Relaxed surfaces of AgFeW2O8 (P2/c)

Miller indices refer to the conventional cell with roughly a = 10.1 Å, b = 5.8 Å, c = 5.0 Å, beta = 90.3°. A slab's termination, or an adsorbate's site, needn't be the most stable one. Unless it was free, the lattice is the bulk crystal's, which may come from another functional.

A (010) slab with H2O added as an adsorbate (8 Ag, 8 Fe, 2 H, 65 O and 16 W atoms), relaxed in r2SCAN+U with the first 32 atoms held:
99
Lattice="9.922 0 0 -4.9326 10.0924 0 0 0 24.8533" pbc="T T F"
O 1.874 1.598 6.057
O 6.838 1.6 6.059
O 0.624 8.493 6.058
O 5.584 8.492 6.058
O 0.23 3.897 6.185
O 5.192 3.899 6.184
O -2.691 6.194 6.187
O 2.271 6.193 6.187
Ag -1.21 10.091 6.508
Ag 3.749 10.091 6.506
Fe -1.229 5.046 6.705
Fe 3.731 5.046 6.706
W 1.165 2.688 7.199
W 6.126 2.69 7.199
W 1.335 7.403 7.2
W 6.295 7.404 7.2
O 2.719 3.789 7.632
O 7.68 3.792 7.635
O -0.219 6.303 7.634
O 4.741 6.303 7.636
O -0.332 1.725 7.785
O 4.63 1.724 7.784
O -2.13 8.369 7.785
O 2.83 8.37 7.785
O 2.146 1.762 8.803
O 7.107 1.765 8.805
O 0.352 8.331 8.803
O 5.313 8.332 8.803
O 0.278 3.79 8.999
O 5.238 3.79 8.997
O -2.741 6.307 9.002
O 2.221 6.306 9.001
W -1.28 2.659 9.363
W 3.681 2.655 9.364
W -1.183 7.438 9.363
W 3.778 7.44 9.365
Ag -3.699 10.09 10.022
Ag 1.262 10.09 10.019
Fe 1.253 5.042 10.169
Fe 6.203 5.048 10.167
O -0.652 1.517 10.494
O 4.309 1.512 10.495
O 2.904 3.951 10.465
O 7.86 3.958 10.463
O -0.399 6.144 10.464
O 4.56 6.152 10.47
O -1.807 8.582 10.495
O 3.154 8.586 10.496
O 1.827 1.501 11.847
O 6.793 1.52 11.826
O 0.426 3.941 11.875
O 5.384 3.963 11.871
O 2.093 6.142 11.876
O -2.866 6.163 11.891
O 0.673 8.578 11.856
O 5.658 8.6 11.879
Fe -1.221 5.048 12.161
Fe 3.738 5.055 12.192
Ag -1.224 10.077 12.324
Ag 3.749 10.091 12.317
W 1.19 2.638 12.98
W 6.165 2.656 12.962
W -3.637 7.447 13.005
W 1.305 7.431 12.981
O 2.755 3.787 13.345
O 7.72 3.795 13.327
O -0.242 6.287 13.336
O 4.721 6.319 13.36
O -0.344 1.754 13.543
O 4.627 1.758 13.516
O 2.839 8.333 13.54
O -2.109 8.333 13.598
O 2.148 1.714 14.547
O 7.088 1.741 14.541
O 0.366 8.338 14.577
O 5.313 8.395 14.584
O 0.238 3.771 14.707
O 5.185 3.791 14.686
O -2.7 6.301 14.725
O 2.281 6.299 14.697
W 3.643 2.668 15.112
W 8.572 2.725 15.14
W 3.813 7.425 15.147
W -1.115 7.352 15.168
Fe 1.291 5.016 15.61
Fe 6.168 5.062 15.627
Ag 1.292 10.09 15.82
Ag 1.04 0.033 15.944
O 7.631 3.93 16.146
O -0.173 6.12 16.138
O 2.734 3.874 16.153
O 4.731 6.207 16.17
O -0.713 1.637 16.315
O 4.355 1.582 16.277
O 3.078 8.503 16.285
O -1.742 8.359 16.417
H 2.994 1.001 17.621
H -2.222 9.627 17.825
O 2.286 0.403 17.908

A (010) slab with H2O added as an adsorbate (8 Ag, 8 Fe, 2 H, 65 O and 16 W atoms), relaxed in r2SCAN+U with the first 32 atoms held:
99
Lattice="9.922 0 0 -4.9326 10.0924 0 0 0 24.8533" pbc="T T F"
O 1.874 1.598 6.057
O 6.838 1.6 6.059
O 0.624 8.493 6.058
O 5.584 8.492 6.058
O 0.23 3.897 6.185
O 5.192 3.899 6.184
O -2.691 6.194 6.187
O 2.271 6.193 6.187
Ag -1.21 10.091 6.508
Ag 3.749 10.091 6.506
Fe -1.229 5.046 6.705
Fe 3.731 5.046 6.706
W 1.165 2.688 7.199
W 6.126 2.69 7.199
W 1.335 7.403 7.2
W 6.295 7.404 7.2
O 2.719 3.789 7.632
O 7.68 3.792 7.635
O -0.219 6.303 7.634
O 4.741 6.303 7.636
O -0.332 1.725 7.785
O 4.63 1.724 7.784
O -2.13 8.369 7.785
O 2.83 8.37 7.785
O 2.146 1.762 8.803
O 7.107 1.765 8.805
O 0.352 8.331 8.803
O 5.313 8.332 8.803
O 0.278 3.79 8.999
O 5.238 3.79 8.997
O -2.741 6.307 9.002
O 2.221 6.306 9.001
W -1.278 2.653 9.362
W 3.683 2.653 9.362
W -1.183 7.439 9.366
W 3.778 7.438 9.363
Ag -3.696 10.088 10.031
Ag 1.256 10.088 10.032
Fe 1.247 5.043 10.165
Fe 6.212 5.045 10.166
O -0.646 1.512 10.493
O 4.315 1.513 10.493
O 2.907 3.954 10.463
O 7.865 3.951 10.464
O -0.402 6.144 10.466
O 4.561 6.145 10.461
O -1.808 8.582 10.498
O 3.147 8.579 10.496
O 1.877 1.511 11.832
O 6.78 1.519 11.838
O 0.445 3.94 11.871
O 5.39 3.954 11.898
O -2.879 6.126 11.883
O 2.068 6.149 11.873
O 0.636 8.579 11.871
O 5.644 8.563 11.855
Fe -1.222 5.023 12.169
Fe 3.73 5.044 12.165
Ag 3.745 10.079 12.302
Ag -1.215 10.088 12.355
W 1.243 2.648 12.969
W 6.186 2.66 12.986
W 1.281 7.424 12.983
W 6.244 7.406 12.987
O 2.785 3.8 13.347
O 7.76 3.751 13.328
O 4.673 6.311 13.329
O -0.271 6.28 13.355
O -0.283 1.721 13.501
O 2.801 8.342 13.533
O 4.65 1.78 13.566
O -2.142 8.301 13.575
O 2.196 1.727 14.546
O 7.144 1.673 14.532
O 0.315 8.338 14.592
O 5.3 8.355 14.562
O 0.274 3.744 14.683
O -2.72 6.243 14.704
O 2.225 6.31 14.697
O 5.25 3.788 14.802
W -1.268 2.611 15.115
W -1.169 7.353 15.142
W 3.784 7.415 15.137
W 3.687 2.695 15.168
Fe 1.256 5.015 15.615
Fe 6.25 5.056 15.807
Ag -3.657 10.079 15.773
Ag 1.257 10.086 15.83
O 7.758 3.808 16.14
O 4.672 6.197 16.143
O -0.547 1.516 16.249
O 2.713 3.894 16.167
O -0.248 6.121 16.166
O 4.355 1.583 16.317
O -1.914 8.368 16.347
O 3.07 8.506 16.28
H -1.999 5.602 17.643
O 6.982 5.839 17.649
H -2.965 6.808 17.65

A (010) slab with NH3 added as an adsorbate (8 Ag, 8 Fe, 3 H, 1 N, 64 O and 16 W atoms), relaxed in r2SCAN+U with the first 32 atoms held:
100
Lattice="9.922 0 0 -4.9326 10.0924 0 0 0 24.8533" pbc="T T F"
O 1.874 1.598 6.057
O 6.838 1.6 6.059
O 0.624 8.493 6.058
O 5.584 8.492 6.058
O 0.23 3.897 6.185
O 5.192 3.899 6.184
O -2.691 6.194 6.187
O 2.271 6.193 6.187
Ag -1.21 10.091 6.508
Ag 3.749 10.091 6.506
Fe -1.229 5.046 6.705
Fe 3.731 5.046 6.706
W 1.165 2.688 7.199
W 6.126 2.69 7.199
W 1.335 7.403 7.2
W 6.295 7.404 7.2
O 2.719 3.789 7.632
O 7.68 3.792 7.635
O -0.219 6.303 7.634
O 4.741 6.303 7.636
O -0.332 1.725 7.785
O 4.63 1.724 7.784
O -2.13 8.369 7.785
O 2.83 8.37 7.785
O 2.146 1.762 8.803
O 7.107 1.765 8.805
O 0.352 8.331 8.803
O 5.313 8.332 8.803
O 0.278 3.79 8.999
O 5.238 3.79 8.997
O -2.741 6.307 9.002
O 2.221 6.306 9.001
W -1.278 2.653 9.365
W 3.683 2.653 9.36
W -1.183 7.439 9.363
W 3.778 7.439 9.366
Ag 1.228 -0.001 10.033
Ag 1.268 10.09 10.029
Fe 1.25 5.044 10.166
Fe 6.212 5.047 10.164
O -0.648 1.512 10.495
O 4.316 1.512 10.491
O 2.901 3.949 10.461
O 7.867 3.952 10.466
O -0.401 6.145 10.463
O 4.555 6.141 10.465
O -1.813 8.581 10.495
O 3.149 8.58 10.498
O 1.824 1.513 11.848
O 6.84 1.496 11.85
O 0.69 8.554 11.847
O 5.585 8.565 11.843
O 0.426 3.949 11.888
O 5.402 3.925 11.863
O -2.9 6.137 11.873
O 2.079 6.12 11.904
Fe 3.739 5.03 12.167
Fe -1.234 5.055 12.166
Ag -1.209 10.083 12.297
Ag 3.749 10.077 12.363
W 1.227 2.669 12.983
W 6.197 2.65 12.965
W 1.282 7.413 12.996
W 6.224 7.428 12.976
O 2.799 3.755 13.324
O 7.746 3.788 13.346
O -0.291 6.318 13.333
O 4.684 6.265 13.355
O 4.678 1.72 13.512
O -2.172 8.352 13.507
O -0.304 1.766 13.574
O 2.818 8.284 13.583
O 0.327 8.39 14.542
O 2.179 1.704 14.556
O 7.162 1.718 14.569
O 5.273 8.329 14.558
O 5.26 3.745 14.674
O 0.275 3.81 14.728
O -2.723 6.32 14.68
O 2.223 6.267 14.82
W 3.705 2.63 15.12
W -1.284 2.703 15.143
W -1.185 7.448 15.121
W 3.783 7.352 15.181
Fe 6.219 5.039 15.6
Fe 1.225 4.995 15.83
Ag -3.723 10.079 15.75
Ag 1.312 10.065 15.805
O 2.85 3.864 16.127
O -0.292 6.253 16.145
O 7.702 3.927 16.153
O 4.763 6.155 16.176
O 4.422 1.543 16.267
O -1.907 8.54 16.26
O 3.121 8.459 16.339
O -0.557 1.68 16.351
H 0.449 3.268 17.666
N 0.703 4.248 17.778
H -0.105 4.743 18.139
H 1.465 4.294 18.444

A (010) slab (8 Ag, 8 Fe, 64 O and 16 W atoms), relaxed in r2SCAN+U with the first 32 atoms held:
96
Lattice="9.922 0 0 -4.9326 10.0924 0 0 0 24.8533" pbc="T T F"
O 1.874 1.598 6.057
O 6.838 1.6 6.059
O 0.624 8.493 6.058
O 5.584 8.492 6.058
O 0.23 3.897 6.185
O 5.192 3.899 6.184
O -2.691 6.194 6.187
O 2.271 6.193 6.187
Ag -1.21 10.091 6.508
Ag 3.749 10.091 6.506
Fe -1.229 5.046 6.705
Fe 3.731 5.046 6.706
W 1.165 2.688 7.199
W 6.126 2.69 7.199
W 1.335 7.403 7.2
W 6.295 7.404 7.2
O 2.719 3.789 7.632
O 7.68 3.792 7.635
O -0.219 6.303 7.634
O 4.741 6.303 7.636
O -0.332 1.725 7.785
O 4.63 1.724 7.784
O -2.13 8.369 7.785
O 2.83 8.37 7.785
O 2.146 1.762 8.803
O 7.107 1.765 8.805
O 0.352 8.331 8.803
O 5.313 8.332 8.803
O 0.278 3.79 8.999
O 5.238 3.79 8.997
O -2.741 6.307 9.002
O 2.221 6.306 9.001
W -1.279 2.656 9.364
W 3.682 2.655 9.362
W -1.183 7.439 9.364
W 3.779 7.439 9.364
Ag 1.234 0.001 10.02
Ag 6.197 0 10.018
Fe 1.249 5.046 10.167
Fe 6.21 5.046 10.167
O -0.651 1.514 10.495
O 4.311 1.513 10.494
O 2.901 3.95 10.463
O 7.863 3.951 10.465
O -0.401 6.145 10.464
O 4.559 6.145 10.465
O -1.809 8.583 10.496
O 3.153 8.583 10.496
O 1.834 1.511 11.847
O 6.793 1.509 11.847
O 0.672 8.576 11.845
O 5.633 8.578 11.847
O 0.424 3.946 11.876
O 5.384 3.945 11.876
O -2.879 6.141 11.876
O 2.082 6.14 11.876
Fe -1.228 5.044 12.174
Fe 3.734 5.045 12.174
Ag -1.212 10.091 12.317
Ag 3.748 10.091 12.319
W 1.205 2.653 12.978
W 6.165 2.652 12.978
W 1.302 7.435 12.978
W 6.263 7.436 12.978
O 2.762 3.787 13.341
O 7.722 3.787 13.342
O -0.255 6.3 13.342
O 4.706 6.3 13.342
O -0.33 1.759 13.538
O 4.631 1.759 13.539
O -2.124 8.328 13.537
O 2.836 8.327 13.537
O 2.154 1.723 14.557
O 7.115 1.723 14.558
O 0.353 8.364 14.557
O 5.314 8.364 14.557
O 0.242 3.789 14.706
O 5.204 3.787 14.707
O -2.696 6.3 14.706
O 2.265 6.299 14.706
W -1.312 2.688 15.143
W 3.649 2.687 15.144
W -1.141 7.399 15.143
W 3.819 7.399 15.143
Fe 1.254 5.043 15.637
Fe 6.215 5.044 15.636
Ag -3.694 10.09 15.821
Ag 1.27 10.089 15.824
O 2.714 3.897 16.158
O 7.676 3.899 16.157
O -0.207 6.19 16.158
O 4.753 6.189 16.157
O -0.602 1.602 16.287
O 4.359 1.6 16.287
O -1.851 8.487 16.285
O 3.108 8.486 16.286
